Relaxed surfaces of NF3 (R3c)

Miller indices refer to the conventional cell with roughly a = 4.7 Å, c = 17.4 Å. A slab's termination, or an adsorbate's site, needn't be the most stable one. Unless it was free, the lattice is the bulk crystal's, which may come from another functional.

A (01-12) slab (18 F and 6 N atoms), relaxed in r2SCAN+rVV10 with the first 8 atoms held:
24
Lattice="4.6864 0 0 0 6.3854 0 0 0 22.2061" pbc="T T F"
F 3.979 2.818 10.136
F 3.051 6.011 10.136
F 1.233 2.433 10.96
F 1.111 5.625 10.96
N 0 2.946 11.317
N 2.343 6.139 11.317
F 4.161 1.913 12.07
F 2.868 5.106 12.07
F 0.319 0.62 6.39
F 2.024 3.813 6.39
N 0.051 1.405 7.494
N 2.293 4.597 7.494
F 3.377 1.199 7.656
F 3.652 4.392 7.656
F 0.571 0.634 8.515
F 1.772 3.827 8.515
F 1.745 1.126 13.862
F 0.598 4.319 13.862
F 3.692 0.55 14.531
F 3.338 3.743 14.531
N 2.485 1.012 15.02
N 4.545 4.205 15.02
F 0.39 3.057 15.58
F 1.953 6.249 15.58

A (11-20) slab (30 F and 10 N atoms), relaxed in r2SCAN+rVV10 with the first 14 atoms held:
40
Lattice="6.3854 0 0 -3.4395 7.3524 0 0 0 24.7579" pbc="T T F"
F 0.44 4.43 10.561
F 1.345 2.496 10.743
F -0.76 6.996 11.146
F 2.433 6.996 11.268
F 4.538 2.496 11.671
F 3.633 4.43 11.854
N 3.193 0 12.379
N -1.719 3.676 12.379
F 2.16 0.754 12.904
F -0.375 6.172 13.087
F 0.96 3.32 13.49
F 4.152 3.32 13.612
F 2.818 6.172 14.015
F 5.353 0.754 14.197
F -1.737 6.911 6.993
F 4.691 2.475 7.132
F 3.111 3.92 7.198
N 4.411 3.734 7.628
N -0.54 7.238 7.604
F 2.51 0.918 8.434
F -0.394 6.199 8.502
F 0.693 3.194 8.827
F 4.223 3.471 8.969
F 2.745 6.128 9.333
F 5.241 0.692 9.51
N 1.381 3.624 9.947
N 2.878 7.331 10.003
N 1.405 3.655 14.755
N 2.854 7.3 14.811
F 0.328 4.368 15.248
F 1.272 2.452 15.425
F -0.689 7.147 15.789
F 2.166 6.87 15.931
F 4.518 2.523 16.256
F 3.982 4.594 16.324
N 2.938 0.058 17.13
N 4.373 3.562 17.154
F 1.638 0.244 17.56
F -0.221 6.151 17.626
F 3.176 3.234 17.765

A (10-17) slab (30 F and 10 N atoms), relaxed in r2SCAN+rVV10 with the first 13 atoms held:
40
Lattice="4.6864 0 0 -2.3432 11.0966 0 0 0 23.5522" pbc="T T F"
F 1.111 8.28 10.107
F 1.636 3.688 10.691
N 2.343 4.875 10.694
F -1.818 9.326 10.746
F 3.576 4.464 11.165
F 0.708 10.968 11.749
N 2.343 1.059 11.751
F 1.818 5.51 11.804
F 1.111 0.647 12.223
F -0.708 7.151 12.806
N 0 8.339 12.809
F 2.868 1.693 12.861
F 1.233 7.927 13.28
N -0.331 8.979 6.444
F -1.026 7.856 6.857
F 0.935 8.716 6.931
F -0.78 9.929 7.336
N 0.298 5.21 7.468
F 0.953 4.028 7.769
F -1.007 4.897 7.801
N -0.241 1.392 8.507
F 0.67 6.01 8.524
F 3.809 0.198 8.794
F 1.039 1.142 8.969
F 3.951 2.216 9.493
F 3.053 7.444 9.747
N 2.369 8.643 9.659
F 0.575 3.268 13.702
F -0.527 8.975 13.912
N -0.204 4.378 13.992
F 1.916 10.739 14.532
F 0.637 5.1 14.811
F 3.583 3.856 14.9
F 2.438 0.25 15.486
N 3.797 0.51 15.503
F 2.838 6.727 15.68
N 2.36 7.97 16.059
F 1.041 7.682 16.355
F 1.844 10.958 16.658
F 2.905 8.105 17.318

A (11-26) slab (36 F and 12 N atoms), relaxed in r2SCAN+rVV10 with the first 18 atoms held:
48
Lattice="8.1171 0 0 2.7057 7.4442 0 0 0 23.9383" pbc="T T F"
F 4.164 2.613 10.101
F 9.575 6.258 10.196
F 6.426 6.004 10.509
F 4.291 5.889 10.651
N 4.059 2.316 11.447
N 5.411 6.038 11.447
F 2.938 1.506 11.467
F 5.073 1.391 11.609
F 8.223 1.137 11.922
F 5.517 4.783 12.016
F 2.368 4.529 12.33
F 8.35 4.414 12.472
F 6.997 0.031 13.287
N 8.117 0.84 13.268
N 9.47 4.562 13.268
F 3.72 7.36 13.429
F 6.87 7.106 13.742
F 1.458 3.308 13.837
F 4.002 4.971 6.363
F 2.113 0.795 6.677
F 3.969 1.705 7.235
N 4.104 5.248 7.71
N 2.722 1.416 7.75
F 8.079 3.247 8.073
F 5.19 4.473 8.072
F 3.052 4.51 8.226
F 8.805 6.657 8.239
F 3.005 0.337 8.569
F 7.878 0.199 8.91
N 9.311 7.313 9.341
N 8.086 3.698 9.376
F 7.044 2.974 9.928
F 9.185 3.039 9.894
F 6.486 3.089 14.199
F 4.363 3.098 14.456
F 5.548 5.873 14.888
N 6.65 6.695 15.039
N 5.53 3.003 15.188
F 7.663 5.77 15.216
F 5.562 1.651 15.489
F 2.652 5.763 15.593
F 2.37 1.628 15.897
F 8.409 1.359 16.327
F 9.608 4.357 16.713
N 2.456 5.334 16.886
N 1.521 1.401 16.958
F 3.588 4.569 17.101
F 1.75 0.06 17.215

A (01-15) slab (24 F and 8 N atoms), relaxed in r2SCAN+rVV10 with the first 12 atoms held:
32
Lattice="4.6864 0 0 2.3432 8.8999 0 0 0 23.5389" pbc="T T F"
N 2.343 2.554 10.226
F 3.979 5.832 10.416
F 2.868 1.302 10.485
F 5.919 5.141 11.007
N 4.686 5.461 11.544
F 3.051 8.74 11.735
F 4.161 4.209 11.804
F 5.797 8.048 12.326
N 2.343 8.369 12.863
F 1.636 2.747 13.054
F 2.868 7.117 13.123
F 3.576 2.056 13.645
F 5.041 5.626 6.229
F 6.669 8.089 7.306
F 3.351 5.334 7.511
N 4.703 5.626 7.565
F 5.231 4.419 7.985
N 2.252 8.545 8.579
F 3.61 8.298 8.682
F 2.856 2.817 8.975
F 6.415 7.528 9.355
F 1.026 2.243 9.93
N 2.333 2.34 14.173
F 1.82 1.07 14.374
F 5.209 5.802 14.537
F 3.264 5.04 15
F 5.009 3.921 15.541
N 4.511 5.212 15.569
F 6.329 8.646 15.737
F 3.582 7.899 16.248
N 2.369 8.219 16.828
F 6.515 6.966 17.051

A (02-21) slab (36 F and 12 N atoms), relaxed in r2SCAN+rVV10 with the first 23 atoms held:
48
Lattice="4.6864 0 0 -2.3432 11.6465 0 0 0 26.1259" pbc="T T F"
F -0.708 4.622 10.491
N 2.343 8.146 10.563
F -0.525 10.433 10.596
F 1.233 4.516 11.394
F 3.051 1.593 11.499
N 0 5.116 11.571
F 2.868 7.404 11.604
F 1.111 1.487 12.402
F 1.636 10.21 12.507
N 2.343 2.087 12.578
F -0.525 4.374 12.611
F -1.111 10.104 13.41
F 0.708 7.18 13.514
F 2.868 1.345 13.619
N 2.343 10.704 13.586
F -1.233 7.074 14.418
F 1.636 4.151 14.522
N 0 7.675 14.594
F 1.818 9.962 14.627
F 3.576 4.045 15.425
F 0.708 1.121 15.53
N 2.343 4.645 15.602
F 0.525 6.932 15.635
F 1.956 4.281 6.659
N 2.211 5.378 7.458
F 0.334 1.287 7.648
F 3.578 5.27 7.648
N 0.026 2.397 8.411
F -0.361 10.182 8.478
F 3.357 2.216 8.629
F 1.727 4.953 8.677
F 2.965 7.567 9.472
N -0.049 11.085 9.473
F 0.553 2.046 9.637
F 1.316 10.896 9.601
F 1.066 7.627 10.463
F 3.427 0.946 16.357
N -0.019 1.481 16.648
F 1.819 3.899 16.642
F -0.484 9.832 16.577
F 2.94 6.906 17.436
F 1.408 9.412 17.484
F 0.455 0.584 17.589
N 0.223 10.08 17.736
F 1.099 6.413 18.413
F -0.394 9.225 18.629
N 2.396 6.794 18.7
F 2.946 5.603 19.131

A (0001) slab (18 F and 6 N atoms), relaxed in r2SCAN+rVV10 with the first 8 atoms held:
24
Lattice="4.6864 0 0 -2.3432 4.0586 0 0 0 27.9961" pbc="T T F"
F 0.525 1.586 12.244
F -1.233 2.811 12.244
F 0.708 3.72 12.244
N 0 2.706 12.86
F 1.233 0.105 15.136
F 3.979 1.015 15.136
F 1.818 2.938 15.136
N 0 0 15.752
F 3.449 0 6.429
F 0.619 1.071 6.429
F -1.725 2.987 6.429
N 0 0 7.042
F 1.814 0.235 9.342
F 3.576 1.454 9.342
F 1.639 2.37 9.342
N 2.343 1.353 9.956
F 2.878 0.237 18.058
F 1.109 1.447 18.058
F 3.042 2.374 18.058
N 2.343 1.353 18.671
F -0.52 1.584 20.971
F 1.231 2.817 20.971
F -0.712 3.716 20.971
N 0 2.706 21.586

A (10-14) slab (24 F and 8 N atoms), relaxed in r2SCAN+rVV10 with the first 16 atoms held:
32
Lattice="4.6864 0 0 0 7.9206 0 0 0 23.3699" pbc="T T F"
F 3.051 0.044 9.424
F 1.636 4.005 9.424
N 2.343 1.188 9.743
N 2.343 5.148 9.743
F 1.111 0.666 10.088
F 3.576 4.626 10.088
F 2.868 1.503 10.983
F 1.818 5.463 10.983
F 0.708 2.817 12.387
F 3.979 6.777 12.387
N 0 0 12.707
N 0 3.961 12.707
F 3.454 3.438 13.051
F 1.233 7.399 13.051
F 4.161 0.315 13.946
F 0.525 4.276 13.946
F 3.731 1.155 6.707
N 4.376 2.38 6.702
F 0.956 5.115 6.707
N 0.31 6.341 6.702
F 0.992 2.008 6.983
F 3.695 5.968 6.983
F 3.974 2.911 7.906
F 0.713 6.871 7.906
F 1.822 1.754 14.966
F 2.864 5.715 14.966
N 2.244 2.637 15.943
N 2.443 6.597 15.943
F 3.605 2.398 15.966
F 1.081 6.358 15.966
F 1.829 1.993 17.091
F 2.857 5.953 17.091

A (10-11) slab (18 F and 6 N atoms), relaxed in r2SCAN+rVV10 with the first 10 atoms held:
24
Lattice="4.6864 0 0 -2.3432 5.94 0 0 0 24.8785" pbc="T T F"
F 1.636 5.109 10.412
F 2.868 2.163 10.515
N 0 0 11.26
F -1.111 5.316 11.297
F 0.708 2.601 12.388
F 1.818 5.595 12.491
N 0 3.433 13.236
F 3.454 2.808 13.273
F 1.636 0.093 14.364
F 0.525 3.087 14.467
F -0.429 3.599 6.782
N -0.076 4.846 7.26
F 1.29 4.7 7.43
F 3.095 1.459 8.507
F -0.525 4.78 8.562
N 2.443 2.441 9.232
F 1.148 1.957 9.254
F 3.549 0.141 15.328
N 2.364 0.852 15.262
F 2.872 3.767 16.117
F 1.769 0.515 16.461
F 1.048 3.598 17.228
N 2.349 4.048 17.364
F 2.91 3.045 18.129

A (01-18) slab (36 F and 12 N atoms), relaxed in r2SCAN+rVV10 with the first 18 atoms held:
48
Lattice="4.6864 0 0 0 12.2714 0 0 0 25.4195" pbc="T T F"
F 1.233 0.822 10.714
F 3.454 6.958 10.714
N 0 1.019 11.308
F 0.525 5.877 11.292
N 0 7.155 11.308
F 4.161 12.012 11.292
F 3.051 4.18 12.199
F 1.636 10.316 12.199
F 1.111 3.378 12.627
F 3.576 9.514 12.627
F 2.868 2.297 13.205
N 2.343 3.576 13.221
F 1.818 8.433 13.205
N 2.343 9.711 13.221
F 0.708 0.601 14.112
F 3.979 6.736 14.112
F 1.233 5.934 14.54
F 3.454 12.07 14.54
F 4.571 8.07 6.144
F 1.501 7.652 7.486
N 0.138 7.897 7.487
F 1.978 4.502 7.678
F 4.318 6.628 7.706
F 2.778 10.463 7.667
N 2.184 4.698 9.025
N 2.504 10.727 8.993
F 1.151 10.441 9.06
F 3.506 4.318 9.164
F 1.529 3.606 9.569
F 3.051 9.621 9.615
F 3.982 1.627 10.291
F 0.709 7.765 10.293
F 4.168 4.809 15.03
F 0.523 10.945 15.03
N 4.674 6.092 15.115
N 0.012 12.229 15.115
F 1.817 3.287 16.225
F 3.008 9.553 16.165
F 1.154 8.494 16.31
F 3.744 2.392 16.483
F 1.975 1.237 16.828
N 2.514 2.48 17.102
F 2.955 7.607 17.052
N 2.269 8.809 17.059
F 3.608 5.021 17.969
F 0.841 5.96 18.078
F 0.554 4.011 18.916
N 4.637 5.253 18.859

A (20-25) slab (42 F and 14 N atoms), relaxed in r2SCAN+rVV10 with the first 23 atoms held:
56
Lattice="4.6864 0 0 -2.3432 13.4003 0 0 0 26.1494" pbc="T T F"
F 1.111 8.953 10.749
F 1.636 12.356 10.839
F 1.818 5.709 10.931
N 0 0 11.404
F -1.111 12.815 11.624
F 0.708 2.818 11.715
F 2.868 9.572 11.806
N 0 3.863 12.28
F 3.454 3.277 12.5
F -0.708 6.68 12.591
F 4.161 0.034 12.682
N 0 7.725 13.156
F 1.233 7.139 13.376
F 0.708 10.543 13.467
F 0.525 3.896 13.558
N 0 11.587 14.032
F 1.636 1.005 14.343
F -1.233 11.002 14.252
F -0.525 7.758 14.434
N 2.343 2.049 14.908
F 3.576 1.464 15.128
F 3.051 4.867 15.219
F 0.525 11.62 15.31
F 0.468 6.027 6.958
N 0.074 7.35 7.028
F 3.407 7.221 7.287
F -0.964 10.149 7.617
N -0.312 11.348 7.856
F 0.988 10.92 8.053
F 0.56 7.719 8.263
F 3.334 0.581 8.424
N 2.686 1.774 8.701
F 1.369 1.36 8.784
F -0.71 11.627 9.143
F 1.516 4.389 9.273
N 2.182 5.556 9.611
F 3.485 5.107 9.729
F 3.002 1.961 10.027
F 3.047 8.339 10.066
N 2.377 9.46 10.523
N 2.352 5.842 15.911
F 1.624 8.882 15.929
F 1.124 5.229 16.088
F 1.817 2.083 16.18
N 2.462 9.668 16.702
F -1.839 12.74 16.697
F 2.898 5.737 17.172
F -1.404 8.714 17.274
F -0.522 3.154 17.486
N 0.073 0.124 17.752
F 1.637 9.997 17.757
F 1.064 13.238 17.777
F 1.249 3.241 18.688
N -0.089 3.589 18.721
F -1.813 12.804 18.836
F 4.079 2.615 19.554

A (11-23) slab (30 F and 10 N atoms), relaxed in r2SCAN+rVV10 with the first 16 atoms held:
40
Lattice="6.3854 0 0 1.7197 7.9329 0 0 0 24.0044" pbc="T T F"
F 1.913 5.015 10.43
N 6.139 6.975 10.605
F 0.713 0.191 10.804
F 3.906 0.299 10.86
F 1.098 2.292 10.973
F 5.106 6.16 11.029
F 4.291 3.115 11.403
N 1.227 1.118 11.691
F 6.579 1.235 12.602
N 4.419 3.195 12.777
F 7.098 4.344 12.975
F 3.906 4.452 13.032
F 7.484 6.445 13.144
F 3.386 2.38 13.201
F 4.291 7.268 13.575
N 1.227 5.271 13.862
F 2.359 1.902 6.552
F 3.838 7.71 6.629
F 5.181 3.053 7.132
N 2.826 0.797 7.234
N 5.973 2.8 8.235
F 2.164 0.915 8.441
F 2.503 5.97 8.607
F 2.533 3.833 8.753
F 5.188 1.907 8.94
F 5.801 3.959 8.969
F 6.008 6.895 9.232
N 2.9 4.961 9.461
F 6.571 5.389 14.768
N 4.356 7.439 14.942
F 5.443 0.599 15.075
F 2.1 0.771 15.09
F 3.309 6.642 15.375
F 5.935 2.62 15.576
F 2.774 3.568 15.725
N 5.811 1.372 16.156
F 4.607 1.497 16.829
N 2.733 3.789 17.086
F 1.779 4.784 17.178
F 2.024 2.686 17.525
